Relaxed structures: Pnma Co2Si(101) on Pa-3 PdAs2(111)

4 cells of Co2Si(101) on 2 of PdAs2(111), with [10-1] along [10-1]; the film is strained by +0.6% and +0.3% in the plane and −0.2% along its normal. The learned potential PET-MAD placed the film on the substrate, for up to three pairs of terminations. DFT then relaxed up to 6 Å on each side of the interface, with the rest of the substrate held and the rest of the film rigid, and the same atoms of each slab alone.

The interface (64 As, 96 Co, 32 Pd and 48 Si atoms), relaxed in r2SCAN+rVV10:
240
Lattice="8.4995 0 0 0 14.7215 0 0 0 38.4" pbc="T T F"
As 4.247 7.359 6.861
As 8.496 14.72 6.861
Pd 2.059 1.185 7.443
Pd 6.438 1.186 7.441
Pd 4.238 4.981 7.443
Pd 2.188 8.547 7.441
Pd 6.309 8.545 7.443
Pd 8.488 12.342 7.443
Pd 8.497 4.901 7.486
Pd 4.247 12.262 7.486
As 4.248 2.452 7.718
As 8.498 9.812 7.718
As 1.042 3.054 8.605
As 6.371 4.93 8.599
As 1.079 6.73 8.603
As 5.291 10.414 8.605
As 2.121 12.29 8.599
As 5.329 14.091 8.603
As 7.565 1.91 9.48
As 3.059 5.601 9.487
As 6.373 7.209 9.483
As 3.315 9.271 9.48
As 7.309 12.962 9.487
As 2.124 14.57 9.483
As 4.249 2.455 10.172
As 0 9.816 10.172
Pd 0 0.001 10.847
Pd 4.259 0.004 10.817
Pd 2.124 3.673 10.815
Pd 6.366 3.685 10.813
Pd 0.009 7.365 10.817
Pd 4.25 7.362 10.847
Pd 2.116 11.046 10.813
Pd 6.374 11.034 10.815
As 8.498 4.907 11.345
As 4.248 12.268 11.345
As 6.375 0.085 12.152
As 1.136 1.798 12.152
As 5.238 5.478 12.152
As 2.125 7.446 12.152
As 5.386 9.158 12.152
As 0.989 12.839 12.152
As 3.113 0.656 12.959
As 6.375 2.368 12.959
As 3.261 4.336 12.959
As 7.363 8.017 12.959
As 2.125 9.729 12.959
As 7.511 11.697 12.959
As 0 4.907 13.766
As 4.25 12.268 13.766
Pd 0 2.454 14.291
Pd 4.25 2.454 14.291
Pd 2.125 6.134 14.291
Pd 6.375 6.134 14.291
Pd 0 9.814 14.291
Pd 4.25 9.814 14.291
Pd 2.125 13.495 14.291
Pd 6.375 13.495 14.291
As 0.01 0.007 14.758
As 4.245 7.351 14.813
As 5.21 0.571 15.642
As 0.954 7.92 15.604
As 6.393 9.928 15.593
As 1.184 11.585 15.609
As 2.134 2.592 15.675
As 5.373 4.237 15.668
As 7.369 3.119 16.442
As 7.492 6.769 16.433
As 3.162 10.454 16.442
As 6.414 12.191 16.437
As 2.111 4.883 16.476
As 3.256 14.122 16.468
As 0.046 0.003 17.152
As 4.234 7.441 17.225
Pd 6.405 1.189 17.7
Pd 2.06 8.619 17.689
Pd 6.395 8.627 17.672
Pd 0.093 12.282 17.709
Pd 2.111 1.252 17.752
Pd 8.441 4.941 17.845
Pd 4.271 4.999 17.764
Pd 4.313 12.19 17.845
As 0.008 9.829 18.39
As 5.287 14.04 19.116
As 4.446 2.132 19.283
As 1.128 3.196 19.262
As 0.871 6.88 19.259
As 2.228 12.14 19.325
As 6.278 4.802 19.411
As 5.896 10.601 19.484
As 2.332 14.574 19.692
As 7.465 1.855 19.779
As 3.123 5.798 19.792
As 7.538 13.187 19.804
As 6.1 7.643 19.863
As 2.869 9.224 19.952
Co 4.077 11.168 20.744
Co 4.384 3.973 20.777
Co 4.194 0.287 20.882
Si 0.253 9.534 20.855
Co 4.167 7.569 21.003
Co 7.704 3.864 21.182
Co 7.817 7.59 21.349
Co 7.569 11.391 21.267
Co 7.825 0.226 21.393
Co 5.869 2.055 21.401
Co 1.913 3.954 21.436
Co 5.982 5.834 21.411
Co 5.796 13.169 21.38
Si 0.531 5.707 21.48
Co 5.895 9.43 21.457
Co 1.735 11.16 21.516
Si 0.694 2.08 21.573
Co 1.772 7.816 21.604
Si 0.668 13.082 21.617
Co 1.866 0.244 21.816
Si 3.533 2.134 21.981
Si 3.596 13.108 22.056
Si 3.73 5.73 22.197
Si 3.707 9.459 22.253
Si 5.949 3.918 22.727
Si 5.92 0.258 22.764
Si 5.955 7.616 22.84
Si 5.873 11.317 22.781
Co 7.678 9.471 23.084
Co 7.62 2.098 23.152
Co 7.638 5.747 23.182
Co 7.575 13.133 23.177
Co 3.635 0.282 23.44
Co 3.635 3.895 23.408
Co 1.784 5.772 23.405
Co 3.601 11.314 23.432
Co 1.823 2.121 23.531
Co 3.592 7.592 23.471
Co 1.788 9.484 23.488
Co 1.837 13.108 23.545
Si 0.469 3.926 23.616
Si 0.471 7.63 23.613
Si 0.46 11.299 23.606
Si 0.441 0.247 23.68
Co 5.282 2.105 23.983
Co 5.306 5.751 23.984
Co 5.307 9.461 24.004
Co 5.255 13.149 23.971
Co 6.962 0.257 24.823
Co 6.98 3.933 24.812
Co 6.999 7.621 24.838
Co 6.982 11.28 24.805
Si 3.343 2.099 25.217
Si 3.315 5.771 25.173
Si 3.305 9.453 25.173
Si 3.342 13.135 25.236
Co 2.001 0.256 25.34
Co 1.993 3.938 25.329
Co 1.983 7.604 25.342
Co 0.162 9.457 25.347
Co 1.982 11.3 25.347
Co 0.152 2.093 25.367
Co 0.166 5.773 25.359
Co 0.149 13.135 25.363
Co 4.622 0.258 25.668
Co 4.618 3.944 25.663
Co 4.615 7.615 25.672
Co 4.617 11.288 25.663
Si 6.353 2.1 25.992
Si 6.368 5.775 26.004
Si 6.371 9.456 26.016
Si 6.351 13.128 25.983
Si 0.151 0.253 26.741
Si 0.151 3.933 26.741
Si 0.151 7.614 26.741
Si 0.151 11.294 26.741
Co 1.906 2.093 27.085
Co 1.906 5.773 27.085
Co 1.906 9.454 27.085
Co 1.906 13.134 27.085
Co 6.346 0.255 27.369
Co 4.526 2.096 27.426
Co 6.346 3.936 27.369
Co 4.526 5.777 27.426
Co 6.346 7.616 27.369
Co 4.526 9.457 27.426
Co 6.346 11.297 27.369
Co 4.526 13.137 27.426
Si 3.206 0.255 27.564
Si 3.206 3.935 27.564
Si 3.206 7.615 27.564
Si 3.206 11.296 27.564
Co 8.021 2.093 27.871
Co 8.021 5.774 27.871
Co 8.021 9.454 27.871
Co 8.021 13.134 27.871
Co 1.246 0.255 28.738
Co 1.246 3.935 28.738
Co 1.246 7.616 28.738
Co 1.246 11.296 28.738
Si 6.074 2.095 29.127
Si 6.074 5.776 29.127
Si 6.074 9.456 29.127
Si 6.074 13.137 29.127
Co 4.741 0.256 29.268
Co 2.903 2.093 29.319
Co 4.741 3.936 29.268
Co 2.903 5.774 29.319
Co 4.741 7.616 29.268
Co 2.903 9.454 29.319
Co 4.741 11.297 29.268
Co 2.903 13.135 29.319
Co 7.396 0.255 29.549
Co 7.396 3.936 29.549
Co 7.396 7.616 29.549
Co 7.396 11.296 29.549
Si 0.547 2.095 29.864
Si 0.547 5.776 29.864
Si 0.547 9.456 29.864
Si 0.547 13.136 29.864
Si 3.117 0.254 30.883
Si 3.117 3.934 30.883
Si 3.117 7.615 30.883
Si 3.117 11.295 30.883
Co 4.633 2.095 31.038
Co 4.633 5.775 31.038
Co 4.633 9.455 31.038
Co 4.633 13.136 31.038
Co 0.645 0.256 31.211
Co 0.645 3.936 31.211
Co 0.645 7.616 31.211
Co 0.645 11.297 31.211
Co 7.25 2.095 31.269
Co 7.25 5.775 31.269
Co 7.25 9.456 31.269
Co 7.25 13.136 31.269
Si 5.96 0.255 31.387
Si 5.96 3.935 31.387
Si 5.96 7.616 31.387
Si 5.96 11.296 31.387
Co 2.02 2.094 31.584
Co 2.02 5.774 31.584
Co 2.02 9.455 31.584
Co 2.02 13.135 31.584

The strained slab of Pnma Co2Si(101) alone (96 Co and 48 Si atoms), relaxed in r2SCAN+rVV10:
144
Lattice="8.4995 0 0 0 14.7215 0 0 0 24" pbc="T T F"
Co 4.546 0.257 6.78
Co 4.546 3.938 6.78
Co 4.546 7.618 6.78
Co 4.546 11.299 6.78
Si 0.606 2.098 6.89
Si 0.606 5.778 6.89
Si 0.606 9.458 6.89
Si 0.607 13.139 6.89
Co 7.804 0.257 7.119
Co 5.888 2.098 7.147
Co 7.804 3.938 7.119
Co 5.888 5.778 7.147
Co 7.804 7.618 7.119
Co 5.888 9.459 7.147
Co 7.804 11.299 7.119
Co 5.888 13.139 7.147
Co 1.888 0.258 7.339
Co 1.888 3.938 7.339
Co 1.888 7.618 7.339
Co 1.888 11.298 7.339
Si 3.376 2.098 7.408
Si 3.377 5.778 7.408
Si 3.377 9.458 7.408
Si 3.375 13.139 7.406
Si 5.992 0.257 8.505
Si 5.992 3.938 8.505
Si 5.992 7.618 8.505
Si 5.992 11.299 8.505
Co 7.64 2.098 8.791
Co 7.64 5.778 8.791
Co 7.64 9.459 8.791
Co 7.64 13.139 8.791
Co 3.626 0.257 9.044
Co 3.626 3.938 9.044
Co 3.626 7.618 9.044
Co 3.626 11.299 9.044
Co 1.816 2.098 9.107
Co 1.816 5.778 9.107
Co 1.816 9.458 9.107
Co 1.816 13.139 9.107
Si 0.477 0.257 9.236
Si 0.477 3.938 9.236
Si 0.477 7.618 9.236
Si 0.477 11.298 9.236
Co 5.301 2.098 9.637
Co 5.301 5.778 9.637
Co 5.301 9.459 9.637
Co 5.301 13.139 9.637
Co 7.029 0.258 10.491
Co 7.029 3.938 10.491
Co 7.029 7.619 10.491
Co 7.029 11.299 10.491
Si 3.337 2.098 10.79
Si 3.337 5.778 10.79
Si 3.337 9.459 10.79
Si 3.337 13.139 10.79
Co 2.014 0.257 10.959
Co 0.194 2.097 10.982
Co 2.014 3.937 10.959
Co 0.194 5.777 10.982
Co 2.014 7.618 10.959
Co 0.194 9.458 10.982
Co 2.014 11.298 10.959
Co 0.194 13.138 10.981
Co 4.63 0.258 11.293
Co 4.63 3.938 11.293
Co 4.63 7.619 11.293
Co 4.63 11.299 11.293
Si 6.371 2.098 11.63
Si 6.371 5.779 11.63
Si 6.371 9.459 11.63
Si 6.371 13.139 11.63
Si 0.172 0.256 12.367
Si 0.172 3.937 12.367
Si 0.172 7.617 12.367
Si 0.172 11.297 12.367
Co 1.926 2.096 12.712
Co 1.926 5.776 12.712
Co 1.926 9.457 12.712
Co 1.926 13.137 12.712
Co 6.367 0.259 12.995
Co 6.367 3.939 12.995
Co 6.367 7.62 12.995
Co 6.367 11.3 12.995
Co 4.547 2.099 13.052
Co 4.547 5.78 13.052
Co 4.547 9.46 13.052
Co 4.547 13.14 13.052
Si 3.227 0.258 13.19
Si 3.227 3.938 13.19
Si 3.227 7.619 13.19
Si 3.227 11.299 13.19
Co 8.042 2.096 13.497
Co 8.042 5.777 13.497
Co 8.042 9.457 13.497
Co 8.042 13.138 13.497
Co 1.266 0.258 14.364
Co 1.266 3.938 14.364
Co 1.266 7.619 14.364
Co 1.266 11.299 14.364
Si 6.095 2.099 14.753
Si 6.095 5.779 14.753
Si 6.095 9.46 14.753
Si 6.095 13.14 14.753
Co 4.762 0.259 14.894
Co 2.924 2.097 14.945
Co 4.762 3.939 14.894
Co 2.924 5.777 14.945
Co 4.762 7.62 14.894
Co 2.924 9.457 14.945
Co 4.762 11.3 14.894
Co 2.924 13.138 14.945
Co 7.417 0.259 15.175
Co 7.417 3.939 15.175
Co 7.417 7.619 15.175
Co 7.417 11.3 15.175
Si 0.568 2.098 15.49
Si 0.568 5.779 15.49
Si 0.568 9.459 15.49
Si 0.568 13.14 15.49
Si 3.138 0.257 16.51
Si 3.138 3.938 16.51
Si 3.138 7.618 16.51
Si 3.138 11.299 16.51
Co 4.654 2.098 16.664
Co 4.654 5.778 16.664
Co 4.654 9.459 16.664
Co 4.654 13.139 16.664
Co 0.666 0.259 16.837
Co 0.666 3.939 16.837
Co 0.666 7.62 16.837
Co 0.666 11.3 16.837
Co 7.271 2.098 16.895
Co 7.271 5.779 16.895
Co 7.271 9.459 16.895
Co 7.271 13.139 16.895
Si 5.981 0.258 17.013
Si 5.981 3.939 17.013
Si 5.981 7.619 17.013
Si 5.981 11.299 17.013
Co 2.041 2.097 17.21
Co 2.041 5.777 17.21
Co 2.041 9.458 17.21
Co 2.041 13.138 17.21

The interface (64 As, 96 Co, 32 Pd and 48 Si atoms), relaxed in r2SCAN+rVV10:
240
Lattice="8.4995 0 0 0 14.7215 0 0 0 38.4" pbc="T T F"
As 4.25 2.45 6.835
As 0.001 9.81 6.835
As 2.139 0.982 7.259
As 6.575 1.349 7.257
As 4.037 5.025 7.262
As 6.388 8.343 7.259
As 2.325 8.71 7.257
As 8.287 12.386 7.262
Pd 0.005 0.003 8.273
Pd 4.275 0.147 8.288
Pd 2.243 3.59 8.284
Pd 6.234 3.623 8.282
Pd 4.255 7.364 8.273
Pd 0.025 7.508 8.288
Pd 1.984 10.984 8.282
Pd 6.493 10.95 8.284
As 8.498 4.905 8.616
As 4.248 12.266 8.616
As 6.374 0.096 9.568
As 1.146 1.802 9.569
As 5.235 5.468 9.565
As 2.125 7.457 9.568
As 5.395 9.162 9.569
As 0.985 12.829 9.565
As 3.124 0.646 10.404
As 6.382 2.385 10.403
As 3.246 4.333 10.402
As 7.374 8.007 10.404
As 2.132 9.745 10.403
As 7.496 11.694 10.402
As 0.001 4.908 11.08
As 4.251 12.269 11.08
Pd 4.251 2.454 11.728
Pd 8.49 2.468 11.745
Pd 2.119 6.118 11.742
Pd 6.393 6.137 11.741
Pd 0.001 9.815 11.728
Pd 4.24 9.828 11.745
Pd 2.143 13.498 11.741
Pd 6.369 13.478 11.742
As 0 0 12.262
As 4.25 7.361 12.262
As 5.238 0.571 13.069
As 2.125 2.539 13.069
As 5.386 4.251 13.069
As 0.989 7.931 13.069
As 6.375 9.9 13.069
As 1.136 11.612 13.069
As 7.363 3.11 13.876
As 2.125 4.822 13.876
As 7.511 6.79 13.876
As 3.113 10.47 13.876
As 6.375 12.183 13.876
As 3.261 14.151 13.876
As 0 0 14.683
As 4.25 7.361 14.683
Pd 2.151 1.248 15.206
Pd 6.347 1.243 15.233
Pd 4.267 4.888 15.227
Pd 8.498 4.902 15.197
Pd 2.123 8.58 15.174
Pd 6.375 8.582 15.205
Pd 0.006 12.252 15.19
Pd 4.263 12.265 15.189
As 0 9.807 15.755
As 4.256 2.453 15.928
As 1.095 6.715 16.485
As 5.269 10.385 16.527
As 2.169 12.305 16.505
As 1.016 3.082 16.551
As 6.394 4.947 16.603
As 5.343 14.053 16.58
As 2.227 14.618 17.245
As 7.495 1.945 17.325
As 3.082 5.555 17.294
As 6.347 7.269 17.338
As 3.267 9.216 17.278
As 7.357 12.884 17.281
As 0.033 9.813 18.198
Pd 0.05 14.708 18.411
As 4.31 2.438 18.622
Pd 4.189 7.344 18.607
Pd 8.422 7.377 18.611
Pd 2.218 10.944 18.627
Pd 2.169 3.767 18.701
Pd 6.46 11.043 18.68
Pd 6.45 3.64 18.849
Pd 4.183 14.66 18.765
As 4.348 12.17 19.272
As 0.091 4.987 19.405
As 1.267 1.704 19.667
As 1.23 12.936 19.677
As 6.431 0.032 19.866
As 5.162 5.489 19.906
As 1.939 7.554 19.921
As 5.243 9.232 19.897
Co 3.227 1.907 20.717
Co 3.095 5.647 20.838
Co 3.18 9.238 20.9
Co 3.116 12.928 20.962
Si 7.935 7.415 21.226
Co 6.711 1.801 21.417
Si 7.999 3.63 21.448
Co 4.866 3.746 21.404
Co 4.925 7.392 21.395
Co 4.878 11.102 21.379
Si 8.033 11.068 21.38
Co 6.719 12.959 21.442
Co 4.792 0.039 21.46
Co 6.746 5.522 21.497
Co 6.745 9.258 21.536
Si 8.114 0.022 21.662
Co 0.761 5.544 21.654
Co 0.811 9.182 21.733
Co 0.815 1.866 21.804
Co 0.775 12.876 21.823
Si 2.514 0.078 22.047
Si 2.558 3.724 21.977
Si 2.5 11.04 22.041
Si 2.69 7.399 22.253
Si 4.859 1.875 22.773
Si 4.856 5.542 22.828
Si 4.837 9.245 22.817
Si 4.866 12.912 22.805
Co 6.515 0.029 23.234
Co 6.564 3.669 23.201
Co 6.591 7.375 23.186
Co 6.573 11.095 23.201
Co 2.589 1.902 23.447
Co 2.556 5.516 23.449
Co 0.765 3.704 23.503
Co 0.737 7.357 23.491
Co 2.561 9.252 23.493
Co 0.738 11.048 23.53
Co 2.566 12.894 23.472
Co 0.792 0.021 23.611
Si 7.892 1.853 23.698
Si 7.914 5.525 23.67
Si 7.921 9.217 23.691
Si 7.883 12.914 23.707
Co 4.186 0.035 24.007
Co 4.226 3.705 23.989
Co 4.252 7.387 24.024
Co 4.231 11.073 24
Co 5.927 9.21 24.849
Co 5.908 1.865 24.855
Co 5.93 5.56 24.858
Co 5.909 12.905 24.866
Si 2.268 3.705 25.219
Si 2.257 7.378 25.197
Si 2.267 11.062 25.221
Si 2.292 0.023 25.276
Co 7.59 0.023 25.406
Co 0.943 1.866 25.38
Co 7.6 3.701 25.388
Co 0.935 5.538 25.378
Co 7.605 7.381 25.386
Co 0.937 9.216 25.393
Co 7.594 11.062 25.394
Co 0.939 12.9 25.387
Co 3.561 1.874 25.697
Co 3.557 5.541 25.691
Co 3.561 9.222 25.705
Co 3.56 12.895 25.7
Si 5.278 0.025 26.021
Si 5.286 3.71 26.018
Si 5.302 7.385 26.048
Si 5.286 11.055 26.023
Si 7.591 1.861 26.777
Si 7.591 5.541 26.777
Si 7.591 9.221 26.777
Si 7.591 12.902 26.777
Co 0.846 0.02 27.121
Co 0.846 3.7 27.121
Co 0.846 7.381 27.121
Co 0.846 11.061 27.121
Co 5.287 1.863 27.405
Co 5.287 5.543 27.405
Co 5.287 9.224 27.405
Co 5.287 12.904 27.405
Co 3.467 0.023 27.461
Co 3.467 3.704 27.461
Co 3.467 7.384 27.461
Co 3.467 11.065 27.461
Si 2.147 1.862 27.6
Si 2.147 5.543 27.6
Si 2.147 9.223 27.6
Si 2.147 12.903 27.6
Co 6.962 0.021 27.907
Co 6.962 3.701 27.907
Co 6.962 7.381 27.907
Co 6.962 11.062 27.907
Co 0.186 1.862 28.773
Co 0.186 5.543 28.773
Co 0.186 9.223 28.773
Co 0.186 12.904 28.773
Si 5.015 0.023 29.162
Si 5.015 3.703 29.162
Si 5.015 7.384 29.162
Si 5.015 11.064 29.162
Co 3.682 1.863 29.304
Co 3.682 5.543 29.304
Co 3.682 9.224 29.304
Co 3.682 12.904 29.304
Co 1.844 0.021 29.354
Co 1.844 3.701 29.354
Co 1.844 7.381 29.354
Co 1.844 11.062 29.354
Co 6.337 1.863 29.585
Co 6.337 5.543 29.585
Co 6.337 9.224 29.585
Co 6.337 12.904 29.585
Si 7.988 0.022 29.9
Si 7.988 3.703 29.9
Si 7.988 7.383 29.9
Si 7.988 11.063 29.9
Si 2.058 1.862 30.919
Si 2.058 5.542 30.919
Si 2.058 9.223 30.919
Si 2.058 12.903 30.919
Co 3.574 0.022 31.074
Co 3.574 3.702 31.074
Co 3.574 7.382 31.074
Co 3.574 11.063 31.074
Co 8.086 1.863 31.247
Co 8.086 5.544 31.247
Co 8.086 9.224 31.247
Co 8.086 12.905 31.247
Co 6.191 0.022 31.305
Co 6.191 3.703 31.305
Co 6.191 7.383 31.305
Co 6.191 11.063 31.305
Si 4.901 1.863 31.422
Si 4.901 5.543 31.422
Si 4.901 9.223 31.422
Si 4.901 12.904 31.422
Co 0.961 0.021 31.619
Co 0.961 3.702 31.619
Co 0.961 7.382 31.619
Co 0.961 11.062 31.619

The interface (64 As, 96 Co, 32 Pd and 48 Si atoms), relaxed in r2SCAN+rVV10:
240
Lattice="8.4995 0 0 0 14.7215 0 0 0 38.4" pbc="T T F"
As 4.25 2.45 6.692
As 0.001 9.81 6.692
As 2.139 0.982 7.116
As 6.575 1.349 7.114
As 4.037 5.025 7.118
As 6.388 8.343 7.116
As 2.325 8.71 7.114
As 8.287 12.386 7.118
Pd 0.005 0.003 8.129
Pd 4.275 0.147 8.145
Pd 2.243 3.59 8.14
Pd 6.234 3.623 8.139
Pd 4.255 7.364 8.129
Pd 0.025 7.508 8.145
Pd 1.984 10.984 8.139
Pd 6.493 10.95 8.14
As 8.498 4.905 8.473
As 4.248 12.266 8.473
As 6.374 0.096 9.424
As 1.146 1.802 9.425
As 5.235 5.468 9.421
As 2.125 7.457 9.424
As 5.395 9.162 9.425
As 0.985 12.829 9.421
As 3.124 0.646 10.26
As 6.382 2.385 10.26
As 3.246 4.333 10.258
As 7.374 8.007 10.26
As 2.132 9.745 10.26
As 7.496 11.694 10.258
As 0.001 4.908 10.937
As 4.251 12.269 10.937
Pd 4.251 2.454 11.585
Pd 8.49 2.468 11.602
Pd 2.119 6.118 11.599
Pd 6.393 6.137 11.597
Pd 0.001 9.815 11.585
Pd 4.24 9.828 11.602
Pd 2.143 13.498 11.597
Pd 6.369 13.478 11.599
As 0 0 12.118
As 4.25 7.361 12.118
As 5.238 0.571 12.926
As 2.125 2.539 12.926
As 5.386 4.251 12.926
As 0.989 7.931 12.926
As 6.375 9.9 12.926
As 1.136 11.612 12.926
As 7.363 3.11 13.733
As 2.125 4.822 13.733
As 7.511 6.79 13.733
As 3.113 10.47 13.733
As 6.375 12.183 13.733
As 3.261 14.151 13.733
As 0 0 14.54
As 4.25 7.361 14.54
Pd 2.114 1.218 15.048
Pd 4.259 4.933 15.016
Pd 8.486 4.917 15.045
Pd 2.102 8.583 15.05
Pd 6.393 1.202 15.072
Pd 6.393 8.619 15.09
Pd 0.003 12.254 15.135
Pd 4.259 12.26 15.057
As 4.268 2.451 15.417
As 8.492 9.816 15.769
As 0.857 2.965 16.331
As 6.379 5.045 16.384
As 1.065 6.752 16.396
As 5.24 10.436 16.439
As 2.178 12.26 16.426
As 5.419 14.028 16.432
As 3.103 5.639 17.078
As 3.289 9.191 17.119
As 6.378 7.328 17.212
As 2.216 14.602 17.205
As 7.423 1.801 17.321
As 7.366 12.914 17.372
As 4.22 2.631 17.787
Pd 2.127 3.769 18.27
Pd 4.267 7.349 18.45
Pd 4.313 0.176 18.485
Pd 6.298 3.733 18.515
As 8.368 9.793 18.453
Pd 2.103 10.822 18.455
Pd 8.38 7.307 18.648
Pd 6.253 11.088 18.685
Pd 0.068 14.715 18.709
As 0.018 4.814 18.971
As 1.662 1.783 19.508
As 1.665 12.908 19.472
As 2.16 7.409 19.785
As 4.745 12.842 19.838
As 4.951 5.471 20.008
As 4.975 9.275 20.022
As 4.952 1.821 20.256
Si 7.314 7.4 20.845
Co 0.529 9.217 20.764
Si 7.437 11.118 20.814
Si 7.417 3.665 20.886
Si 7.322 14.699 20.878
Co 0.464 5.668 21.061
Co 0.378 1.827 21.278
Co 5.076 7.373 21.286
Co 5.067 11.13 21.347
Co 0.393 12.947 21.259
Co 5.056 14.582 21.291
Co 2.964 1.865 21.415
Co 5.068 3.711 21.402
Co 3.08 5.635 21.391
Co 3.086 9.13 21.365
Co 2.979 12.879 21.368
Si 1.765 10.978 21.635
Si 1.755 3.786 21.695
Si 1.766 0.012 21.865
Co 6.679 5.524 22.041
Co 6.7 9.268 21.967
Co 6.624 1.833 22.071
Si 1.719 7.4 22.052
Co 6.676 12.869 22.109
Co 8.32 3.709 22.924
Co 8.23 7.378 22.897
Co 8.331 11.056 22.884
Co 8.276 0.022 22.953
Si 4.638 5.545 23.109
Si 4.665 9.236 23.064
Si 4.606 12.885 23.104
Si 4.605 1.871 23.168
Co 3.323 3.717 23.344
Co 1.466 9.242 23.335
Co 3.321 11.043 23.307
Co 3.365 0.02 23.395
Co 1.482 1.865 23.413
Co 1.472 5.536 23.38
Co 3.405 7.399 23.411
Co 1.496 12.897 23.393
Co 5.906 0.01 23.67
Co 5.923 3.711 23.691
Co 5.92 7.394 23.66
Co 5.923 11.053 23.675
Si 7.658 9.232 24.04
Si 7.685 1.874 24.086
Si 7.674 5.547 24.074
Si 7.704 12.879 24.086
Si 1.498 0.018 24.764
Si 1.507 3.706 24.772
Si 1.502 7.394 24.755
Si 1.516 11.06 24.755
Co 3.22 1.874 25.104
Co 3.224 5.54 25.091
Co 3.22 9.242 25.078
Co 3.231 12.884 25.085
Co 7.66 0.018 25.432
Co 5.833 1.861 25.431
Co 7.666 3.71 25.434
Co 5.835 5.553 25.431
Co 7.67 7.397 25.421
Co 5.836 9.219 25.43
Co 7.671 11.05 25.423
Co 5.84 12.898 25.427
Si 4.513 0.017 25.605
Si 4.515 3.708 25.599
Si 4.511 7.39 25.612
Si 4.519 11.059 25.595
Co 0.843 1.863 25.941
Co 0.846 5.551 25.931
Co 0.851 9.226 25.927
Co 0.848 12.897 25.932
Co 2.523 0.025 26.798
Co 2.523 3.705 26.798
Co 2.523 7.385 26.798
Co 2.523 11.066 26.798
Si 7.375 1.864 27.141
Si 7.375 5.544 27.141
Si 7.375 9.224 27.141
Si 7.375 12.905 27.141
Co 6.054 0.023 27.306
Co 4.22 1.863 27.321
Co 6.054 3.704 27.306
Co 4.22 5.543 27.321
Co 6.054 7.384 27.306
Co 4.22 9.224 27.321
Co 6.054 11.065 27.306
Co 4.22 12.904 27.321
Co 0.17 0.023 27.631
Co 0.17 3.703 27.631
Co 0.17 7.384 27.631
Co 0.17 11.064 27.631
Si 1.926 1.864 27.953
Si 1.926 5.545 27.953
Si 1.926 9.225 27.953
Si 1.926 12.905 27.953
Si 4.204 0.023 28.667
Si 4.204 3.703 28.667
Si 4.204 7.384 28.667
Si 4.204 11.064 28.667
Co 5.961 1.864 29.049
Co 5.961 5.544 29.049
Co 5.961 9.225 29.049
Co 5.961 12.905 29.049
Co 1.888 0.024 29.35
Co 1.888 3.704 29.35
Co 1.888 7.385 29.35
Co 1.888 11.065 29.35
Co 0.108 1.863 29.366
Co 0.108 5.543 29.366
Co 0.108 9.223 29.366
Co 0.108 12.904 29.366
Si 7.26 0.023 29.55
Si 7.26 3.704 29.55
Si 7.26 7.384 29.55
Si 7.26 11.065 29.55
Co 3.536 1.864 29.813
Co 3.536 5.544 29.813
Co 3.536 9.225 29.813
Co 3.536 12.905 29.813
Co 5.265 0.024 30.669
Co 5.265 3.704 30.669
Co 5.265 7.385 30.669
Co 5.265 11.065 30.669
Co 0.313 0.024 31.169
Si 1.604 1.864 31.152
Co 6.972 1.863 31.159
Co 0.313 3.705 31.169
Si 1.604 5.545 31.152
Co 6.972 5.544 31.159
Co 0.313 7.385 31.169
Si 1.604 9.225 31.152
Co 6.972 9.224 31.159
Co 0.313 11.066 31.169
Si 1.604 12.905 31.152
Co 6.972 12.904 31.159
Co 2.998 0.022 31.469
Co 2.998 3.703 31.469
Co 2.998 7.383 31.469
Co 2.998 11.063 31.469
Si 4.684 1.864 31.754
Si 4.684 5.545 31.754
Si 4.684 9.225 31.754
Si 4.684 12.905 31.754
